Relaxed point defects in Zr5Ti7O24 (Pc)

Each is one defect in a periodic cell, named by the atoms that it adds and removes. Nearby atoms may have rearranged, and its site needn't be the most stable one. Unless it was free, the lattice is the bulk crystal's, which may come from another functional.

Ta in place of one Ti atom (O96TaTi27Zr20, charge +1), loosely relaxed in r2SCAN:
144
Lattice="-10.7032 0 0.0163 -5.3497 0 -10.0206 0 -14.3918 0" pbc="T T T"
Zr -16.03 -13.258 -9.992
Zr -10.677 -13.253 -10.002
O -12.39 -7.322 -9.832
O -7.044 -7.336 -9.829
O -15.084 -7.047 -9.794
O -9.736 -7.037 -9.828
O -9.475 -11.801 -9.355
O -12.237 -2.449 -9.389
O -6.887 -2.439 -9.399
O -14.839 -11.804 -9.348
O -11.337 -9.496 -9.208
O -6.015 -9.52 -9.232
O -14.055 -4.847 -9.209
O -8.693 -4.85 -9.221
O -9.489 -2.345 -8.956
O -12.137 -11.986 -8.948
O -6.782 -11.996 -8.944
O -14.839 -2.339 -8.949
O -13.962 -9.561 -8.769
O -8.595 -9.541 -8.755
O -11.275 -4.76 -8.735
O -5.938 -4.739 -8.746
O -13.894 -0.041 -8.475
O -8.545 -0.045 -8.476
O -11.206 -14.287 -8.297
O -5.855 -14.29 -8.296
Ta -12.706 -8.298 -8.163
Ti -7.354 -8.323 -8.164
Ti -10.023 -5.994 -8.171
Ti -4.732 -5.991 -8.165
Zr -10.277 -10.729 -7.789
Zr -4.977 -10.722 -7.8
Zr -13.016 -3.603 -7.826
Zr -7.665 -3.598 -7.835
Ti -12.821 -13.169 -7.572
Ti -7.468 -13.18 -7.576
Ti -10.122 -1.195 -7.499
Ti -4.758 -1.19 -7.507
O -11.051 -7.347 -7.314
O -5.704 -7.333 -7.312
O -13.754 -6.99 -7.298
O -8.38 -7.007 -7.326
O -13.987 -11.89 -6.883
O -8.626 -11.893 -6.886
O -11.346 -2.411 -6.831
O -5.994 -2.402 -6.844
O -12.122 -9.51 -6.705
O -6.769 -9.504 -6.717
O -9.463 -4.863 -6.706
O -4.116 -4.858 -6.707
O -14.083 -2.36 -6.49
O -8.737 -2.364 -6.501
O -6.016 -11.953 -6.447
O -11.366 -11.95 -6.449
O -12.224 -4.769 -6.25
O -6.869 -4.762 -6.26
O -9.513 -9.581 -6.221
O -4.16 -9.572 -6.25
O -12.427 -14.057 -5.939
O -7.069 -14.062 -5.94
O -9.779 -0.118 -5.894
O -4.422 -0.118 -5.897
Ti -5.42 -8.344 -5.651
Ti -8.074 -6.03 -5.659
Ti -10.75 -8.35 -5.608
Ti -13.44 -5.999 -5.602
Zr -13.188 -10.798 -5.307
Zr -7.815 -10.772 -5.325
Zr -10.523 -3.66 -5.282
Zr -5.176 -3.647 -5.298
Ti -10.792 -13.166 -5.052
Ti -5.44 -13.176 -5.058
Zr -13.347 -1.141 -4.979
Zr -8.01 -1.144 -4.999
O -12.422 -7.361 -4.819
O -7.069 -7.361 -4.814
O -9.722 -7.057 -4.808
O -4.38 -7.045 -4.815
O -9.562 -11.944 -4.385
O -4.204 -11.947 -4.393
O -12.167 -2.607 -4.328
O -6.817 -2.594 -4.34
O -11.367 -9.541 -4.206
O -6.018 -9.546 -4.215
O -8.706 -4.877 -4.21
O -3.353 -4.863 -4.206
O -12.162 -12.05 -3.936
O -6.801 -12.048 -3.943
O -9.468 -2.399 -3.931
O -4.119 -2.39 -3.944
O -8.602 -9.639 -3.726
O -3.252 -9.64 -3.74
O -11.294 -4.868 -3.734
O -5.941 -4.853 -3.741
O -11.224 -14.353 -3.465
O -5.87 -14.345 -3.463
O -8.535 -0.106 -3.288
O -3.181 -0.103 -3.29
Ti -7.381 -8.376 -3.152
Ti -2.031 -8.373 -3.161
Ti -4.695 -6.061 -3.15
Ti -10.043 -6.071 -3.144
Zr -10.343 -10.79 -2.818
Zr -4.987 -10.789 -2.835
Zr -7.645 -3.679 -2.79
Zr -2.286 -3.679 -2.772
Ti -10.151 -1.218 -2.56
Ti -4.795 -1.226 -2.564
Ti -7.429 -13.223 -2.506
Ti -2.092 -13.203 -2.494
O -11.06 -7.387 -2.31
O -5.708 -7.387 -2.323
O -8.384 -7.051 -2.296
O -3.03 -7.051 -2.308
O -11.318 -2.496 -1.869
O -5.963 -2.501 -1.878
O -8.679 -12.005 -1.844
O -3.323 -11.987 -1.836
O -6.785 -9.521 -1.689
O -1.434 -9.526 -1.71
O -9.461 -4.893 -1.69
O -4.103 -4.892 -1.7
O -11.416 -12.027 -1.475
O -6.079 -12.012 -1.476
O -8.699 -2.448 -1.432
O -3.349 -2.441 -1.439
O -4.179 -9.629 -1.259
O -9.543 -9.635 -1.243
O -6.857 -4.81 -1.208
O -1.492 -4.807 -1.212
O -7.1 -14.276 -0.887
O -1.752 -14.275 -0.887
O -9.748 -0.334 -0.929
O -4.398 -0.329 -0.934
Ti -5.372 -8.359 -0.684
Ti -8.135 -6.018 -0.654
Ti -10.755 -8.365 -0.641
Ti -2.742 -6.052 -0.644
Zr -7.85 -10.797 -0.339
Zr -2.478 -10.738 -0.29
Zr -10.508 -3.598 -0.309
Zr -5.151 -3.614 -0.32
Ti -8.118 -1.226 -0.039
Ti -2.773 -1.219 -0.042

Ta in place of one Ti atom (O96TaTi27Zr20, charge +1), loosely relaxed in HSE06:
144
Lattice="-10.7032 0 0.0163 -5.3497 0 -10.0206 0 -14.3918 0" pbc="T T T"
Zr -16.033 -13.255 -9.987
Zr -10.633 -13.256 -9.953
O -12.428 -7.341 -9.805
O -7.075 -7.337 -9.82
O -15.117 -7.022 -9.808
O -9.765 -7.03 -9.818
O -12.284 -2.456 -9.383
O -6.923 -2.457 -9.399
O -14.864 -11.764 -9.345
O -9.502 -11.756 -9.348
O -11.406 -9.517 -9.209
O -6.039 -9.511 -9.22
O -8.709 -4.855 -9.214
O -14.058 -4.846 -9.204
O -12.164 -12.031 -8.998
O -6.81 -12.022 -8.977
O -14.885 -2.305 -8.997
O -9.529 -2.312 -9.006
O -13.974 -9.504 -8.705
O -8.608 -9.517 -8.727
O -11.275 -4.754 -8.728
O -5.924 -4.754 -8.737
O -13.907 -0.029 -8.488
O -8.558 -0.011 -8.504
O -11.216 -14.311 -8.293
O -5.861 -14.305 -8.301
Ti -4.711 -6.018 -8.155
Ti -12.71 -8.29 -8.121
Ti -7.367 -8.307 -8.148
Ti -10.062 -6.01 -8.146
Zr -7.656 -3.642 -7.851
Zr -10.313 -10.682 -7.781
Zr -4.968 -10.688 -7.794
Zr -13.017 -3.641 -7.806
Ti -12.826 -13.173 -7.582
Ti -7.472 -13.173 -7.574
Ti -10.146 -1.223 -7.518
Ti -4.777 -1.202 -7.51
O -11.052 -7.345 -7.301
O -5.698 -7.34 -7.306
O -13.736 -6.993 -7.304
O -8.378 -6.999 -7.316
O -13.962 -11.882 -6.889
O -8.612 -11.882 -6.886
O -11.336 -2.436 -6.833
O -5.984 -2.409 -6.833
O -12.125 -9.497 -6.697
O -6.775 -9.499 -6.705
O -9.48 -4.884 -6.687
O -4.119 -4.864 -6.702
O -8.731 -2.376 -6.564
O -11.346 -11.969 -6.477
O -5.991 -11.976 -6.487
O -14.07 -2.344 -6.535
O -9.533 -9.579 -6.203
O -4.186 -9.584 -6.21
O -12.241 -4.783 -6.231
O -6.888 -4.772 -6.246
O -12.432 -14.065 -5.953
O -7.078 -14.068 -5.938
O -9.788 -0.137 -5.916
O -4.428 -0.119 -5.907
Ti -10.785 -8.337 -5.623
Ti -5.429 -8.348 -5.635
Ti -13.454 -6.035 -5.622
Ti -8.089 -6.036 -5.64
Zr -13.168 -10.774 -5.323
Zr -7.836 -10.746 -5.342
Zr -10.542 -3.686 -5.269
Zr -5.186 -3.669 -5.284
Ti -10.789 -13.174 -5.07
Ti -5.414 -13.158 -5.099
Zr -8.026 -1.197 -5.072
Zr -13.356 -1.149 -4.994
O -12.441 -7.367 -4.8
O -7.093 -7.371 -4.801
O -9.75 -7.053 -4.798
O -4.402 -7.051 -4.803
O -9.578 -11.958 -4.365
O -4.225 -11.937 -4.392
O -12.186 -2.62 -4.331
O -6.832 -2.606 -4.336
O -11.371 -9.537 -4.192
O -6.016 -9.538 -4.194
O -8.706 -4.886 -4.192
O -3.362 -4.884 -4.202
O -12.172 -12.07 -3.977
O -6.83 -12.062 -3.996
O -9.489 -2.386 -3.971
O -4.131 -2.378 -3.974
O -8.592 -9.647 -3.717
O -3.233 -9.642 -3.727
O -11.284 -4.869 -3.713
O -5.933 -4.86 -3.728
O -11.185 -14.359 -3.478
O -5.826 -14.315 -3.439
O -8.497 -0.128 -3.332
O -3.139 -0.104 -3.299
Ti -7.379 -8.389 -3.131
Ti -2.026 -8.375 -3.143
Ti -10.038 -6.077 -3.127
Ti -4.701 -6.074 -3.135
Zr -10.341 -10.767 -2.819
Zr -4.934 -10.75 -2.819
Zr -7.641 -3.69 -2.78
Zr -2.292 -3.699 -2.787
Ti -10.158 -1.239 -2.568
Ti -4.748 -1.24 -2.555
Ta -7.388 -13.226 -2.496
Ti -2.066 -13.188 -2.507
O -11.058 -7.391 -2.299
O -5.706 -7.397 -2.299
O -8.373 -7.058 -2.284
O -3.025 -7.049 -2.301
O -11.295 -2.505 -1.868
O -5.931 -2.494 -1.876
O -8.6 -11.941 -1.815
O -3.237 -11.946 -1.836
O -6.777 -9.553 -1.683
O -1.432 -9.528 -1.695
O -9.458 -4.897 -1.685
O -4.108 -4.892 -1.695
O -5.932 -12.116 -1.564
O -11.339 -12.067 -1.526
O -8.685 -2.422 -1.459
O -3.325 -2.411 -1.48
O -9.557 -9.611 -1.225
O -4.192 -9.607 -1.228
O -6.867 -4.804 -1.201
O -1.517 -4.808 -1.205
O -9.717 -0.281 -0.982
O -7.076 -14.283 -0.874
O -1.737 -14.279 -0.892
O -4.377 -0.31 -0.949
Ti -10.767 -8.356 -0.627
Ti -5.414 -8.36 -0.63
Ti -2.762 -6.055 -0.634
Ti -8.11 -6.047 -0.622
Zr -2.491 -10.711 -0.257
Zr -10.514 -3.642 -0.312
Zr -5.158 -3.631 -0.317
Zr -7.868 -10.663 -0.205
Ti -2.764 -1.213 -0.056
Ti -8.152 -1.259 -0.022

Ta in place of one Ti atom (O96TaTi27Zr20, atomic moments summing to 0.9 μB), loosely relaxed in HSE06:
144
Lattice="-10.7032 0 0.0163 -5.3497 0 -10.0206 0 -14.3918 0" pbc="T T T"
Zr -16.009 -13.275 -9.958
Zr -10.639 -13.252 -9.973
O -12.429 -7.347 -9.804
O -7.078 -7.337 -9.818
O -15.12 -7.041 -9.802
O -9.761 -7.039 -9.818
O -14.869 -11.743 -9.353
O -12.219 -2.572 -9.397
O -6.914 -2.458 -9.404
O -9.505 -11.742 -9.35
O -11.399 -9.514 -9.207
O -6.042 -9.514 -9.218
O -14.051 -4.875 -9.194
O -8.702 -4.864 -9.203
O -12.154 -12.012 -8.993
O -6.812 -12.028 -8.989
O -9.506 -2.324 -8.995
O -14.884 -2.358 -8.948
O -13.969 -9.497 -8.702
O -8.608 -9.51 -8.724
O -11.273 -4.805 -8.721
O -5.918 -4.752 -8.739
O -13.964 -14.344 -8.485
O -8.571 -0.008 -8.507
O -11.242 -14.33 -8.32
O -5.881 -14.324 -8.292
Ti -4.711 -6.007 -8.155
Ti -12.705 -8.283 -8.12
Ti -7.361 -8.302 -8.146
Ti -10.05 -6.025 -8.144
Zr -7.653 -3.634 -7.858
Zr -10.311 -10.682 -7.777
Zr -4.954 -10.677 -7.789
Zr -13.006 -3.611 -7.846
Ti -12.839 -13.175 -7.596
Ti -7.47 -13.181 -7.584
Ti -10.147 -1.217 -7.524
Ti -4.77 -1.231 -7.516
O -11.048 -7.356 -7.297
O -5.696 -7.343 -7.308
O -13.732 -6.994 -7.3
O -8.373 -7.004 -7.305
O -13.956 -11.864 -6.894
O -8.604 -11.876 -6.893
O -11.329 -2.432 -6.827
O -5.992 -2.412 -6.817
O -12.124 -9.496 -6.694
O -6.771 -9.498 -6.705
O -9.489 -4.89 -6.677
O -4.15 -4.886 -6.677
O -8.724 -2.372 -6.574
O -11.34 -11.957 -6.467
O -5.983 -11.973 -6.499
O -14.063 -2.339 -6.528
O -9.529 -9.579 -6.201
O -4.18 -9.574 -6.207
O -12.252 -4.779 -6.235
O -6.9 -4.769 -6.248
O -12.436 -14.061 -5.962
O -7.08 -14.058 -5.936
O -9.788 -0.129 -5.931
O -4.427 -0.122 -5.899
Ti -10.783 -8.343 -5.62
Ti -5.423 -8.335 -5.634
Ti -13.453 -6.024 -5.626
Ti -8.094 -6.03 -5.633
Zr -13.162 -10.778 -5.325
Zr -7.831 -10.748 -5.346
Zr -10.558 -3.689 -5.27
Zr -5.196 -3.673 -5.276
Ti -10.788 -13.175 -5.07
Ti -5.406 -13.158 -5.109
Zr -8.021 -1.195 -5.077
Zr -13.354 -1.137 -4.985
O -12.438 -7.365 -4.797
O -7.09 -7.365 -4.803
O -9.748 -7.058 -4.797
O -4.397 -7.056 -4.795
O -9.566 -11.964 -4.365
O -4.206 -11.936 -4.401
O -12.205 -2.631 -4.333
O -6.847 -2.615 -4.327
O -11.36 -9.537 -4.187
O -6.006 -9.526 -4.193
O -8.713 -4.888 -4.18
O -3.362 -4.883 -4.194
O -12.16 -12.065 -3.973
O -6.801 -12.039 -4.005
O -9.505 -2.381 -3.998
O -4.141 -2.376 -3.971
O -8.583 -9.648 -3.723
O -3.22 -9.642 -3.732
O -11.29 -4.875 -3.712
O -5.933 -4.868 -3.734
O -11.193 -14.366 -3.493
O -5.822 -14.31 -3.452
O -8.496 -0.134 -3.341
O -3.138 -0.102 -3.288
Ti -7.376 -8.386 -3.133
Ti -2.02 -8.373 -3.144
Ti -10.046 -6.085 -3.125
Ti -4.701 -6.067 -3.128
Zr -10.326 -10.776 -2.812
Zr -4.921 -10.748 -2.84
Zr -7.664 -3.684 -2.762
Zr -2.3 -3.698 -2.778
Ti -10.154 -1.245 -2.563
Ti -4.759 -1.239 -2.552
Ta -7.393 -13.221 -2.503
Ti -2.046 -13.192 -2.497
O -11.064 -7.396 -2.297
O -5.707 -7.393 -2.298
O -8.379 -7.07 -2.289
O -3.023 -7.056 -2.298
O -11.319 -2.502 -1.876
O -5.952 -2.483 -1.874
O -8.588 -11.912 -1.821
O -3.217 -11.945 -1.832
O -6.789 -9.532 -1.675
O -1.432 -9.539 -1.695
O -9.485 -4.939 -1.668
O -4.116 -4.898 -1.69
O -5.911 -12.071 -1.579
O -11.308 -12.093 -1.532
O -8.754 -2.489 -1.474
O -3.337 -2.415 -1.475
O -9.558 -9.604 -1.225
O -4.192 -9.604 -1.234
O -6.881 -4.823 -1.211
O -1.523 -4.809 -1.204
O -9.721 -0.265 -1.011
O -1.728 -14.282 -0.882
O -7.022 -14.193 -0.893
O -4.37 -0.313 -0.946
Ti -10.772 -8.359 -0.625
Ti -5.416 -8.362 -0.635
Ti -8.117 -6.058 -0.621
Ti -2.766 -6.051 -0.636
Zr -2.495 -10.705 -0.25
Zr -10.507 -3.618 -0.326
Zr -5.196 -3.616 -0.287
Zr -7.866 -10.655 -0.207
Ti -2.763 -1.211 -0.058
Ti -8.139 -1.236 -0.018

Sb in place of one Zr atom (O96SbTi28Zr19, charge +1), loosely relaxed in r2SCAN:
144
Lattice="-10.7032 0 0.0163 -5.3497 0 -10.0206 0 -14.3918 0" pbc="T T T"
Zr -10.667 -13.244 -9.994
O -12.426 -7.353 -9.823
O -7.061 -7.354 -9.831
O -15.103 -7.04 -9.819
O -9.757 -7.024 -9.83
O -14.902 -11.96 -9.379
O -9.499 -11.768 -9.352
O -12.241 -2.443 -9.384
O -6.892 -2.441 -9.387
O -6.047 -9.55 -9.242
O -11.389 -9.521 -9.227
O -14.056 -4.852 -9.212
O -8.703 -4.843 -9.222
O -6.805 -12.06 -9.036
O -12.155 -12.008 -8.957
O -14.845 -2.343 -8.951
O -9.49 -2.331 -8.961
O -13.973 -9.617 -8.754
O -8.632 -9.508 -8.743
O -11.285 -4.754 -8.728
O -5.932 -4.753 -8.742
O -8.514 -0.055 -8.466
O -5.775 -14.248 -8.368
O -13.809 -0.126 -8.374
O -11.167 -14.276 -8.278
Ti -12.743 -8.353 -8.163
Ti -7.357 -8.309 -8.153
Ti -10.061 -6.024 -8.155
Ti -4.708 -6.017 -8.17
Zr -10.325 -10.689 -7.791
Zr -4.959 -10.726 -7.805
Zr -13.01 -3.622 -7.828
Zr -7.663 -3.622 -7.822
Ti -12.801 -13.167 -7.553
Ti -7.479 -13.184 -7.548
Ti -10.112 -1.196 -7.479
Ti -4.735 -1.218 -7.5
O -11.07 -7.353 -7.323
O -5.71 -7.348 -7.32
O -13.745 -7.027 -7.323
O -8.39 -7.004 -7.323
O -13.979 -11.891 -6.886
O -8.609 -11.885 -6.906
O -11.343 -2.403 -6.819
O -5.981 -2.41 -6.84
O -12.128 -9.51 -6.718
O -6.759 -9.524 -6.735
O -9.464 -4.861 -6.705
O -4.117 -4.875 -6.714
O -6.005 -11.981 -6.485
O -14.086 -2.38 -6.487
O -8.726 -2.363 -6.489
O -11.357 -11.953 -6.449
O -9.518 -9.577 -6.218
O -4.171 -9.591 -6.243
O -12.223 -4.774 -6.242
O -6.871 -4.772 -6.248
O -7.035 -14.111 -5.978
O -12.405 -14.052 -5.903
O -9.754 -0.105 -5.884
O -4.408 -0.129 -5.895
Ti -10.778 -8.336 -5.651
Ti -5.425 -8.346 -5.655
Ti -13.446 -6.038 -5.656
Ti -8.096 -6.027 -5.646
Zr -13.174 -10.763 -5.328
Zr -7.816 -10.757 -5.324
Zr -10.526 -3.662 -5.271
Zr -5.178 -3.672 -5.281
Ti -5.42 -13.174 -5.063
Ti -10.777 -13.166 -5.046
Zr -13.348 -1.153 -4.988
Zr -8.003 -1.145 -4.969
O -12.428 -7.362 -4.812
O -7.077 -7.367 -4.822
O -4.386 -7.06 -4.819
O -9.741 -7.043 -4.807
O -4.197 -11.954 -4.387
O -9.548 -11.93 -4.402
O -12.173 -2.61 -4.323
O -6.829 -2.61 -4.326
O -6.03 -9.554 -4.226
O -11.373 -9.542 -4.219
O -8.715 -4.856 -4.207
O -3.364 -4.874 -4.221
O -6.801 -12.065 -3.977
O -12.153 -12.033 -3.933
O -9.497 -2.363 -3.915
O -4.124 -2.392 -3.938
O -8.605 -9.628 -3.727
O -3.255 -9.634 -3.743
O -11.298 -4.861 -3.717
O -5.949 -4.864 -3.723
O -5.858 -14.353 -3.474
O -11.204 -14.332 -3.44
O -8.525 -0.094 -3.264
O -3.159 -0.108 -3.281
Ti -2.024 -8.373 -3.167
Ti -4.689 -6.071 -3.152
Ti -7.374 -8.36 -3.15
Ti -10.042 -6.068 -3.137
Zr -10.303 -10.757 -2.84
Zr -4.981 -10.769 -2.836
Zr -7.657 -3.674 -2.751
Zr -2.293 -3.695 -2.786
Ti -4.798 -1.228 -2.556
Ti -7.415 -13.2 -2.497
Ti -2.102 -13.175 -2.54
Ti -10.144 -1.189 -2.523
O -11.059 -7.394 -2.305
O -5.717 -7.39 -2.319
O -3.025 -7.051 -2.307
O -8.384 -7.041 -2.301
O -8.622 -11.946 -1.879
O -11.314 -2.462 -1.851
O -5.963 -2.495 -1.864
O -3.286 -11.951 -1.836
O -1.422 -9.558 -1.726
O -6.788 -9.536 -1.704
O -9.445 -4.86 -1.697
O -4.1 -4.891 -1.705
O -11.321 -12.098 -1.509
O -6.035 -12.026 -1.5
O -8.717 -2.354 -1.423
O -3.347 -2.445 -1.435
O -4.196 -9.606 -1.251
O -9.539 -9.631 -1.231
O -6.853 -4.803 -1.195
O -1.494 -4.805 -1.21
O -7.087 -14.263 -0.871
O -4.367 -0.309 -0.94
O -1.718 -14.231 -0.847
O -9.767 -0.19 -0.834
Ti -10.764 -8.371 -0.639
Ti -5.429 -8.349 -0.641
Ti -8.11 -6.048 -0.627
Ti -2.753 -6.047 -0.638
Zr -7.841 -10.768 -0.317
Zr -2.538 -10.668 -0.28
Zr -10.508 -3.607 -0.306
Zr -5.154 -3.632 -0.312
Sb -0.154 -13.244 -0.011
Ti -2.789 -1.25 -0.027
Ti -8.103 -1.182 0.012

Sb in place of one Zr atom (O96SbTi28Zr19, charge -1), loosely relaxed in r2SCAN:
144
Lattice="-10.7032 0 0.0163 -5.3497 0 -10.0206 0 -14.3918 0" pbc="T T T"
Zr -16.024 -13.244 -9.994
Zr -10.712 -13.229 -9.998
O -7.068 -7.344 -9.851
O -12.398 -7.287 -9.788
O -15.1 -7.03 -9.831
O -9.756 -6.986 -9.83
O -9.49 -11.783 -9.358
O -12.235 -2.451 -9.387
O -6.89 -2.441 -9.395
O -14.836 -11.79 -9.348
O -11.341 -9.485 -9.191
O -6.035 -9.522 -9.249
O -14.052 -4.844 -9.221
O -8.698 -4.822 -9.232
O -9.497 -2.33 -8.958
O -12.124 -11.966 -8.884
O -6.783 -11.997 -8.948
O -14.841 -2.354 -8.941
O -13.948 -9.531 -8.75
O -8.599 -9.542 -8.699
O -5.932 -4.755 -8.747
O -11.282 -4.737 -8.732
O -13.882 -0.051 -8.458
O -8.529 -0.048 -8.46
O -11.198 -14.277 -8.281
O -5.842 -14.293 -8.311
Ti -12.709 -8.323 -8.17
Ti -7.36 -8.301 -8.167
Ti -10.062 -6.013 -8.166
Ti -4.698 -6.016 -8.181
Zr -10.31 -10.704 -7.79
Zr -4.959 -10.695 -7.8
Zr -13.018 -3.61 -7.837
Zr -7.666 -3.606 -7.831
Ti -12.815 -13.178 -7.557
Ti -7.461 -13.161 -7.564
Ti -10.109 -1.188 -7.493
Ti -4.767 -1.193 -7.506
O -11.054 -7.32 -7.299
O -5.711 -7.334 -7.341
O -13.74 -7.005 -7.323
O -8.388 -6.989 -7.338
O -13.979 -11.882 -6.916
O -8.627 -11.894 -6.881
O -6.761 -9.509 -6.754
O -11.345 -2.395 -6.829
O -5.99 -2.416 -6.848
O -12.113 -9.49 -6.711
O -4.118 -4.865 -6.723
O -9.466 -4.841 -6.718
O -6.004 -11.964 -6.471
O -14.087 -2.381 -6.484
O -8.732 -2.352 -6.501
O -11.378 -11.932 -6.413
O -12.227 -4.762 -6.25
O -6.87 -4.755 -6.258
O -9.51 -9.573 -6.21
O -4.168 -9.583 -6.228
O -7.054 -14.105 -5.97
O -12.427 -14.05 -5.911
O -9.778 -0.11 -5.88
O -4.428 -0.14 -5.899
Ti -5.447 -8.344 -5.665
Ti -13.447 -6.035 -5.662
Ti -8.088 -6.022 -5.66
Ti -10.766 -8.334 -5.645
Zr -13.137 -10.792 -5.371
Zr -7.821 -10.748 -5.313
Zr -10.53 -3.657 -5.29
Zr -5.168 -3.653 -5.3
Ti -5.454 -13.171 -5.056
Ti -10.783 -13.16 -5.027
Zr -13.368 -1.145 -4.987
Zr -8.013 -1.135 -4.977
O -12.414 -7.345 -4.813
O -7.07 -7.307 -4.825
O -4.377 -7.051 -4.834
O -9.728 -7.038 -4.814
O -4.135 -12.01 -4.48
O -9.572 -11.929 -4.388
O -6.121 -9.517 -4.298
O -12.174 -2.594 -4.327
O -6.816 -2.593 -4.339
O -11.349 -9.523 -4.212
O -8.707 -4.857 -4.214
O -3.351 -4.863 -4.231
O -6.892 -12.139 -4.022
O -12.147 -12.028 -3.919
O -9.481 -2.394 -3.94
O -4.124 -2.388 -3.937
O -3.204 -9.637 -3.769
O -8.618 -9.636 -3.699
O -11.289 -4.854 -3.731
O -5.933 -4.849 -3.742
O -11.201 -14.327 -3.432
O -5.842 -14.331 -3.436
O -8.526 -0.12 -3.263
O -3.16 -0.114 -3.276
Ti -1.989 -8.343 -3.164
Ti -4.681 -6.071 -3.171
Ti -7.372 -8.388 -3.144
Ti -10.023 -6.056 -3.145
Sb -4.762 -10.76 -2.865
Zr -10.362 -10.779 -2.818
Zr -7.634 -3.684 -2.78
Zr -2.292 -3.686 -2.783
Ti -7.444 -13.16 -2.487
Ti -2.063 -13.214 -2.497
Ti -10.131 -1.225 -2.547
Ti -4.791 -1.213 -2.545
O -11.052 -7.384 -2.323
O -5.681 -7.398 -2.35
O -8.373 -7.019 -2.313
O -3.011 -7.031 -2.329
O -11.309 -2.5 -1.867
O -5.953 -2.5 -1.873
O -8.735 -11.997 -1.844
O -3.287 -11.985 -1.807
O -1.42 -9.534 -1.727
O -9.457 -4.876 -1.698
O -4.098 -4.878 -1.719
O -6.89 -9.394 -1.591
O -11.416 -12.024 -1.467
O -6.232 -12.023 -1.378
O -8.692 -2.443 -1.439
O -3.34 -2.429 -1.437
O -9.565 -9.635 -1.231
O -4.1 -9.518 -1.15
O -6.841 -4.806 -1.211
O -1.497 -4.807 -1.215
O -7.101 -14.324 -0.882
O -1.743 -14.276 -0.883
O -9.752 -0.341 -0.907
O -4.393 -0.306 -0.917
Ti -10.759 -8.364 -0.647
Ti -5.414 -8.356 -0.647
Ti -8.102 -6.049 -0.641
Ti -2.766 -6.042 -0.642
Zr -7.843 -10.773 -0.314
Zr -2.477 -10.706 -0.253
Zr -10.505 -3.616 -0.308
Zr -5.147 -3.619 -0.315
Ti -8.115 -1.227 -0.036
Ti -2.771 -1.21 -0.03
